Relaxed crystal structures

NaHg2InS4 (I-42m), relaxed in r2SCAN:
{"group": "I-42m", "cell": {"a": 6.123, "c": 11.204}, "sites": [["Na", "2a", 0, 0, 0], ["Hg", "4d", 0, 0.5, 0.25], ["In", "2b", 0, 0, 0.5], ["S", "8i", 0.2343, 0.2343, 0.3743]]}

Hg2AuAlS4 (I-42m), relaxed in r2SCAN:
{"group": "I-42m", "cell": {"a": 5.755, "c": 11.256}, "sites": [["Au", "2a", 0, 0, 0], ["Hg", "4d", 0, 0.5, 0.25], ["Al", "2b", 0, 0, 0.5], ["S", "8i", 0.2309, 0.2309, 0.3876]]}

PbHg3S4 (I-42m), relaxed in r2SCAN:
{"group": "I-42m", "cell": {"a": 6.102, "c": 12.086}, "sites": [["Hg", "2a", 0, 0, 0], ["Hg", "4d", 0, 0.5, 0.25], ["Pb", "2b", 0, 0, 0.5], ["S", "8i", 0.2689, 0.2689, 0.3661]]}

MgHg3S4 (I-42m), relaxed in r2SCAN:
{"group": "I-42m", "cell": {"a": 5.856, "c": 11.695}, "sites": [["Hg", "2a", 0, 0, 0], ["Hg", "4d", 0, 0.5, 0.25], ["Mg", "2b", 0, 0, 0.5], ["S", "8i", 0.2413, 0.2413, 0.379]]}

AgHg2BS4 (I-42m), relaxed in r2SCAN:
{"group": "I-42m", "cell": {"a": 5.685, "c": 10.329}, "sites": [["Ag", "2a", 0, 0, 0], ["Hg", "4d", 0, 0.5, 0.25], ["B", "2b", 0, 0, 0.5], ["S", "8i", 0.2024, 0.2024, 0.398]]}
